Relaxed structures: Re3Pb on amorphous ZrO2

The learned potential PET-MAD made the oxide and the electrode by melting and quenching. DFT then relaxed the atoms toward forces of 0.1 eV/Å.

A periodic stack of oxide and electrode (O84Pb16Re49Zr42), relaxed in r2SCAN:
191
Lattice="10.5 0 0 0 10.5 0 0 0 27.7929" pbc="T T T"
Zr 3.86 0.174 0.311
Zr 7.843 1.935 0.311
Zr 3.607 3.533 0.531
O 7.163 10.453 0.734
O 7.215 3.918 0.854
O 5.719 6.854 1.013
Zr 9.684 7.084 1.024
O 1.701 2.932 1.182
O 9.612 2.882 1.269
O 4.805 9.165 1.267
O 2.07 0.158 1.406
O 2.282 7.816 1.614
O 4.502 1.781 1.708
O 10.167 0.228 1.863
O 3.976 4.962 1.906
O 8.004 8.213 2.118
Zr 4.092 7.423 2.243
O 8.771 5.711 2.322
O 7.55 1.786 2.454
Zr 8.239 10.127 2.513
Zr 0.692 2.051 2.659
Zr 8.092 3.825 2.76
O 10.367 7.835 2.945
Zr 1.449 9.171 2.923
Zr 5.558 1.48 3.501
O 5.998 3.573 3.685
O 3.395 8.903 3.659
O 6.496 10.209 3.678
O 2.326 3.129 3.805
O 9.869 3.223 3.782
Zr 3.863 4.606 3.876
O 2.49 6.106 3.949
O 1.231 0.584 4.006
O 5.055 6.467 4.025
Zr 8.735 6.908 4.014
O 9.072 10.231 4.414
O 7.993 4.904 4.592
O 3.984 0.951 4.75
O 7.439 7.918 5.215
O 1.236 8.766 5.238
O 10.134 6.227 5.299
O 6.636 1.635 5.463
Zr 2.587 2.278 5.638
O 4.246 3.57 5.637
Zr 1.679 6.585 5.617
Zr 3.405 9.579 5.585
Zr 9.992 4.039 5.67
Zr 7.313 10.192 5.664
Zr 0.126 0.103 5.82
Zr 6.615 3.767 5.787
Zr 5.554 7.185 5.818
O 0.446 2.161 5.998
O 1.484 4.644 6.179
O 5.41 9.317 6.204
O 3.478 7.502 6.25
O 2.204 0.352 6.587
O 8.396 3.527 6.711
O 6.043 5.499 6.671
O 8.91 10.377 6.893
Pb 2.716 2.493 8.911
Pb 9.313 7.956 8.982
Pb 10.356 4.544 9.157
Pb 6.204 1.573 9.453
Pb 7.284 4.513 9.525
Pb 10.348 0.335 9.591
Pb 6.139 8.084 9.708
Pb 4.15 5.081 10.185
Pb 3.241 10.013 10.359
Pb 1.523 6.976 10.632
Re 0.854 2.659 11.223
Re 8.811 2.05 11.325
Re 8.623 6.454 11.285
Re 7.455 10.307 11.361
Re 3.487 2.364 11.642
Re 10.01 8.868 11.882
Re 6.189 6.138 12.012
Re 10.066 4.677 12.097
Re 5.88 1.411 12.394
Re 7.245 3.699 12.41
Re 5.227 8.795 12.385
Re 0.895 0.638 12.688
Re 1.974 4.755 12.744
Re 3.762 6.557 12.939
Re 7.707 8.222 12.858
Re 2.15 8.682 12.904
Re 4.739 4.024 12.978
Re 3.684 0.254 13.196
Re 8.87 0.182 13.487
Re 10.244 6.865 13.548
Re 9.497 2.808 13.675
Re 2.201 2.488 13.871
Re 8.19 5.42 14.058
Re 7.186 1.999 14.534
Re 6.209 10.095 14.541
Re 5.965 6.787 14.594
Re 0.212 9.306 14.553
Re 4.049 8.475 14.821
Re 1.814 6.932 14.913
Re 4.576 1.905 15.028
Re 0.697 4.363 15.013
Re 3.427 4.724 15.101
Re 8.353 8.331 15.253
Re 2.308 0.029 15.436
Re 0 1.487 15.533
Re 6.047 4.205 15.594
Re 8.609 3.67 16.087
Re 8.491 0.207 16.247
Re 9.866 6.234 16.213
Re 2.344 2.47 16.507
Re 7.401 6.223 16.633
Re 6.121 8.668 16.751
Re 4.429 0.129 16.906
Re 6.497 1.677 16.919
Re 0.522 8.407 16.877
Re 4.718 6.236 17.008
Re 3.02 8.272 17.038
Re 2.158 5.712 17.072
Re 4.305 3.765 17.348
Pb 0.196 3.729 17.963
Pb 8.563 8.395 18.346
Pb 1.33 0.237 18.375
Pb 6.971 4.058 18.6
Pb 4.037 1.711 19.282
Pb 4.832 8.613 19.273
O 0.657 3.629 20.726
O 2.081 6.67 20.883
O 7.738 8.823 21.219
O 8.055 2.309 21.304
O 9.598 6.595 21.264
O 5.089 3.567 21.511
Zr 0.626 5.451 21.597
Zr 7.627 0.201 21.725
O 5.66 0.414 21.733
O 9.927 0.393 21.67
O 2.433 9.903 21.728
Zr 10.018 2.472 21.86
Zr 3.128 7.805 22.047
Zr 6.856 3.716 22.371
Zr 8.329 7.41 22.537
Zr 3.814 0.59 22.623
O 2.71 2.344 22.704
O 4.389 6.301 22.678
Zr 3.692 4.238 22.821
O 9.692 4.241 22.796
O 7.249 5.607 22.81
Zr 0.606 10.001 23.138
O 1.87 5.266 23.234
O 1.749 8.223 23.448
O 9.589 8.701 23.468
O 7.671 0.262 23.73
O 4.264 9.165 23.697
O 10.484 1.725 23.812
O 6.639 8.013 23.763
O 5.417 4.157 23.947
O 7.806 2.878 24.032
O 2.266 0.264 24.29
O 4.996 1.191 24.295
Zr 5.732 6.343 24.441
O 9.153 6.513 24.572
Zr 6.052 9.803 24.723
Zr 1.792 2.233 24.794
O 3.217 3.692 24.847
Zr 8.947 4.494 24.764
Zr 8.802 1.204 25.248
O 3.65 6.778 25.151
Zr 2.793 8.688 25.229
O 0.517 4.111 25.295
O 10.374 10.095 25.308
Zr 1.981 5.609 25.413
Zr 5.318 2.782 25.559
O 7.113 5.04 25.596
Zr 9.483 8.213 25.65
O 1.158 7.414 25.754
O 7.715 9.323 25.949
O 6.857 1.658 26.288
O 5.879 7.193 26.268
O 9.029 3.113 26.383
O 5.036 9.705 26.497
O 1.108 1.805 26.606
O 3.951 1.913 26.899
O 2.402 9.775 26.877
O 5.033 4.279 27.026
O 9.227 0.797 27.2
O 2.275 4.609 27.177
Zr 0.331 3.665 27.501
Zr 6.613 5.548 27.521
O 8.127 7.114 27.471
Zr 0.575 -0.001 27.617
O 10.235 8.664 27.626
O 10.304 5.55 27.753
Zr 6.479 8.607 27.768

A periodic stack of oxide and electrode (O84Pb16Re49Zr42), relaxed in r2SCAN:
191
Lattice="10.5 0 0 0 10.5 0 0 0 27.1711" pbc="T T T"
Zr 1.415 5.745 0.102
Zr 3.559 8.583 0.159
O 0.308 0.854 0.272
Zr 7.426 2.85 0.272
Zr 1.641 2.373 0.547
O 5.603 1.899 0.72
O 4.745 6.906 0.812
O 8.119 0.977 0.863
O 5.972 4.468 0.874
O 6.311 9.289 1.219
O 2.224 7.256 1.325
O 7.639 6.895 1.392
O 1.989 4.279 1.536
O 10.369 6.289 1.478
Zr 4.311 3.654 1.638
O 9.112 9.214 1.705
O 3.1 1.532 1.853
Zr 4.971 0.396 2.104
Zr 9.7 0.752 2.116
O 8.454 3.25 2.122
Zr 8.7 5.308 2.145
O 3.809 9.142 2.254
O 0.666 2.137 2.508
Zr 0.453 7.995 2.502
Zr 7.356 8.464 2.836
Zr 3.895 7.155 2.92
O 0.815 9.973 2.929
O 5.158 2.541 3.077
O 3.79 5.093 3.079
O 5.924 7.1 3.252
O 6.497 10.389 3.394
Zr 2.052 1.037 3.648
O 10.139 4.537 3.699
O 9.328 7.545 3.714
Zr 1.659 4.633 3.794
O 1.793 7.015 3.797
O 8.824 1.121 3.899
O 7.526 5.011 3.919
O 2.619 2.944 4.32
Zr 8.573 3.126 4.34
O 3.899 0.516 4.352
O 7.282 8.569 4.921
Zr 4.735 2.976 4.989
O 4.147 7.364 5.004
Zr 6.322 6.261 5.085
O 6.778 2.312 5.178
Zr 7.167 0.213 5.274
O 1.564 0.515 5.627
O 5.231 4.727 5.667
O 2.019 5.2 5.698
Zr 9.085 7.93 5.771
O 9.73 2.617 5.946
Zr 2.322 7.105 5.88
O 0.511 7.862 6.113
O 9.039 10.063 6.196
O 7.902 6.445 6.321
Zr 3.638 0.031 6.388
O 5.568 10.253 6.362
Zr 10.434 0.968 6.717
O 4.041 2.074 6.755
O 2.956 8.693 7.281
Pb 7.33 1.618 8.201
Pb 1.003 4.112 8.392
Re 3.477 2.389 8.61
Pb 5.985 4.865 8.714
Pb 7.188 8.78 8.935
Pb 9.829 6.829 9.25
Re 2.63 9.221 9.156
Re 1.669 0.943 9.305
Re 9.997 9.943 9.537
Re 9.789 1.99 9.846
Re 4.794 10.086 10.19
Re 5.195 2.079 10.333
Re 3.455 4.205 10.401
Pb 4.23 7.049 10.399
Re 7.62 3.296 10.502
Re 7.685 0.6 10.969
Re 1.188 8.5 11.15
Re 1.462 2.839 11.16
Re 9.786 4.476 11.18
Re 1.597 5.844 11.197
Re 7.603 6.225 11.451
Re 8.885 8.724 11.474
Re 2.812 0.391 11.615
Re 5.698 4.535 11.776
Re 6.324 8.657 11.796
Re 10.389 0.329 11.898
Re 9.957 6.69 12.476
Re 5.318 0.377 12.625
Re 3.874 2.635 12.576
Re 9.346 2.522 12.693
Re 6.698 2.477 12.852
Re 3.452 5.352 12.922
Re 3.797 8.414 13.033
Re 0.824 4.555 13.45
Re 7.816 10.452 13.425
Re 5.886 6.554 13.463
Re 1.509 9.665 13.503
Re 1.451 1.923 13.588
Re 8.174 4.863 13.649
Re 1.627 7.072 13.815
Re 8.047 7.903 13.921
Re 3.543 0.487 14.534
Re 5.531 4.088 14.484
Re 5.635 9.1 14.581
Re 10 0.416 14.699
Re 8.106 2.304 15.047
Re 3.003 3.583 14.988
Re 5.791 1.407 15.145
Re 9.739 6.282 15.079
Re 3.891 6.514 15.169
Re 0.092 3.114 15.384
Re 0.209 8.669 15.679
Re 2.73 8.747 15.689
Re 1.614 5.489 15.902
Re 1.569 0.927 16.07
Pb 6.466 6.784 16.477
Pb 7.72 9.936 16.583
Pb 8.352 4.385 17.059
Pb 5.162 3.361 17.252
Pb 4.387 10.483 17.44
Pb 9.696 1.556 17.846
Pb 1.947 3.278 17.867
Pb 10.341 6.664 18.002
Pb 3.19 6.865 18.018
Pb 1.346 9.615 18.343
O 7.244 2.924 20.127
O 7.417 10.434 20.13
O 4.888 6.551 20.36
O 2.583 4.673 20.699
Zr 6.275 1.352 20.888
Zr 4.485 4.631 20.893
O 4.473 2.484 21.061
O 7.205 8.002 21.137
O 0.001 3.069 21.201
O 0.996 6.926 21.418
Zr 5.086 8.201 21.444
O 10.465 9.986 21.407
O 4.89 10.265 21.483
Zr 8.475 3.472 21.57
O 9.313 5.356 21.563
Zr 8.464 9.654 21.621
Zr 0.983 4.975 21.878
O 6.759 4.777 22.021
O 8.64 1.38 22.085
Zr 0.443 1.377 22.308
Zr 1.333 8.607 22.335
O 2.178 0.101 22.382
Zr 7.844 6.503 22.355
O 3.36 7.939 22.631
Zr 3.792 1.318 22.724
O 4.48 5.011 22.84
O 9.254 7.987 22.822
O 6.222 1.933 22.892
O 2.084 2.55 22.885
O 5.841 7.555 23.252
O 7.43 9.958 23.359
O 2.16 5.45 23.488
O 8.113 3.458 23.707
O 0.233 3.967 23.824
Zr 5.94 3.927 23.881
O 10.133 0.906 24.104
Zr 7.981 1.414 24.243
Zr 3.866 6.504 24.164
O 4.101 2.872 24.287
O 8.367 6.021 24.319
O 0.826 8.668 24.251
O 4.519 0.222 24.354
Zr 5.903 9.195 24.6
Zr 2.127 3.707 24.699
Zr 9.519 7.718 24.849
O 5.583 5.493 25.181
Zr 9.382 4.382 25.264
O 6.337 2.74 25.546
O 4.376 8.077 25.47
O 6.845 0.232 25.706
O 2.137 1.526 25.669
Zr 0.819 10.424 25.668
O 2.824 5.646 25.836
O 10.462 6.27 25.848
O 8.828 2.484 25.928
O 7.21 8.023 25.883
Zr 4.592 1.602 26.012
O 9.491 9.4 25.972
O 0.781 3.845 26.403
O 1.775 9.035 26.675
O 3.496 3.14 26.927
Zr 6.344 6.243 27.015
O 8.255 4.824 27.086
Zr 7.843 9.652 27.156
O 4.259 10.441 27.167

A periodic stack of oxide and electrode (O84Pb16Re49Zr42), relaxed in r2SCAN:
191
Lattice="10.5 0 0 0 10.5 0 0 0 27.5611" pbc="T T T"
O 4.414 2.383 0.133
Zr 8.756 8.784 0.345
Zr 6.869 5.509 0.418
Zr 3.565 7.227 0.449
O 2.455 0.329 0.57
O 4.755 8.916 0.579
Zr 9.763 3.913 0.667
O 8.382 2.142 0.824
O 1.017 2.582 0.925
O 1.814 8.071 1.016
O 0.674 5.149 1.13
Zr 6.291 2.123 1.208
O 7.283 7.56 1.184
O 10.368 10.273 1.173
O 5.089 6.2 1.336
O 9.771 7.664 1.693
O 6.193 4.074 1.834
O 5.192 0.628 1.93
O 3.116 3.886 1.923
O 8.419 5.155 1.923
O 7.819 9.964 1.856
Zr 1.789 9.724 2.211
Zr 5.901 9.214 2.301
Zr 0.931 6.59 2.497
Zr 9.195 0.974 2.583
O 3.077 6.708 2.674
O 9.718 3.045 2.795
Zr 4.413 5.044 2.89
Zr 1.503 2.923 3.058
Zr 8.284 7.105 3.097
O 7.27 1.865 3.183
O 3.71 9.405 3.211
O 0.79 0.799 3.292
Zr 7.705 3.873 3.457
O 6.259 7.709 3.643
O 1.306 8.426 3.704
O 3.177 2.014 3.773
O 1.524 4.821 3.776
O 10.059 6.484 4.01
O 5.597 3.891 4.123
O 6.184 10.23 4.327
O 7.675 5.602 4.482
O 8.548 8.502 4.548
Zr 4.113 0.509 4.597
O 9.109 0.724 4.631
Zr 3.151 7.655 4.66
O 3.979 5.701 4.859
O 0.845 2.74 5.219
Zr 7.236 1.214 5.343
Zr 0.636 0.676 5.416
O 7.958 3.179 5.478
O 2.491 10.462 5.548
Zr 6.658 8.494 5.632
O 4.604 8.538 5.692
O 5.251 1.833 5.825
Zr 1.33 4.754 5.782
O 1.631 6.893 5.842
Zr 10.071 7.67 5.784
Zr 4.73 3.908 5.937
O 10.476 9.503 6.325
Zr 8.074 5.083 6.438
O 10.08 5.311 6.623
O 8.095 7.144 6.61
O 2.896 4.03 6.766
O 7.096 10.215 6.832
O 6.093 4.831 6.947
Pb 5.588 7.108 8.336
Re 6.448 9.865 8.752
Pb 1.324 1.022 8.897
Pb 0.5 8.008 9.127
Pb 7.383 3.902 9.279
Re 4.213 0.002 9.5
Pb 2.556 4.085 9.475
Pb 8.539 1.057 9.929
Re 9.957 5.491 10.395
Re 4.939 5.513 10.649
Re 7.561 8.659 10.567
Re 2.521 9.266 10.781
Re 2.596 6.609 10.879
Re 5.049 8.251 10.878
Re 3.158 1.663 11.121
Re 5.369 2.908 11.077
Re 7.473 6.186 11.05
Re 5.837 0.309 11.384
Re 0.228 10.139 11.353
Re 0.856 2.889 11.73
Re 9.701 7.647 11.908
Re 8.85 3.855 12.025
Re 0.755 5.429 12.413
Re 3.36 4.236 12.451
Re 8.282 10.034 12.623
Re 7.214 2.013 12.908
Re 1.872 7.992 12.93
Re 4.331 6.618 12.966
Re 6.801 7.81 13.006
Re 4.167 9.366 13.001
Re 6.164 4.459 13.062
Re 2.067 0.412 13.183
Re 9.982 1.682 13.425
Re 8.512 5.891 13.484
Re 4.261 1.986 13.606
Re 10.384 9.505 13.906
Re 1.756 3.152 14.104
Re 6.217 10.45 14.061
Re 2.21 5.893 14.52
Re 10.39 7.11 14.656
Re 8.183 3.55 14.82
Re 4.273 4.315 15.037
Re 6.393 6.063 15.119
Re 5.194 8.29 15.202
Re 8.037 8.612 15.188
Re 8.542 0.685 15.335
Re 6.129 2.214 15.429
Re 2.269 8.713 15.429
Re 3.869 0.22 15.529
Re 0.946 0.848 15.498
Re 8.726 5.704 16.052
Re 2.96 2.377 16.196
Re 3.814 6.503 16.26
Re 10.408 9.264 16.53
Re 6.309 10.284 16.573
Pb 10.304 3.255 16.931
Pb 0.993 6.581 17.311
Pb 6.511 4.311 17.476
Pb 7.23 7.745 17.791
Pb 4.06 8.714 18.023
Pb 1.764 0.377 18.23
Pb 8.661 0.711 18.226
Pb 3.319 4.444 18.199
Pb 5.012 1.564 18.323
Pb 9.877 8.333 19.291
O 0.6 4.493 20.94
O 4.272 9.327 20.926
O 1.996 7.544 20.977
O 0.155 9.96 21.035
O 2.943 2.387 21.128
O 7.809 5.264 21.154
O 4.056 5.549 21.395
Zr 2.481 4.224 21.484
O 5.842 7.472 21.491
Zr 3.347 0.5 21.565
O 7.655 0.166 21.781
O 8.604 2.605 21.922
Zr 9.437 4.577 21.989
Zr 3.682 7.507 21.981
Zr 6.106 9.401 22.084
Zr 6.182 5.609 22.174
Zr 0.544 8.129 22.212
Zr 9.701 0.68 22.264
O 5.166 0.816 22.412
O 5.865 3.732 22.842
O 2.264 9.934 22.812
Zr 6.899 1.95 22.853
O 9.933 6.528 22.939
O 0.536 1.927 23.123
O 10.016 9.452 23.429
O 2.154 4.34 23.457
O 4.636 8.707 23.54
O 2.15 7.421 23.623
O 7.187 8.649 23.653
O 4.645 6.078 23.886
O 9.416 4.131 24.021
O 7.159 5.93 24.12
O 8.35 0.924 24.201
Zr 0.724 3.231 24.578
Zr 2.739 9.299 24.706
O 6.495 2.407 24.785
Zr 8.631 9.412 24.877
Zr 5.785 4.324 25.044
Zr 2.825 5.827 25.008
Zr 5.863 7.635 24.964
Zr 9.457 5.992 25.071
O 0.817 5.277 25.424
O 4.075 0.004 25.476
O 3.897 4.072 25.517
O 1.207 10.048 25.723
O 3.6 7.698 25.873
O 9.58 7.875 25.893
O 1.882 2.334 26.026
Zr 7.912 1.854 26.156
O 7.143 8.622 26.222
O 9.887 2.646 26.32
O 5.813 6.067 26.336
O 9.067 0.048 26.587
O 6.801 3.651 26.878
O 8.782 5.322 26.882
Zr 0.633 0.875 27.049
O 6.431 0.85 27.119
O 2.839 5.567 27.125
Zr 4.376 0.325 27.359
Zr 2.821 3.521 27.455
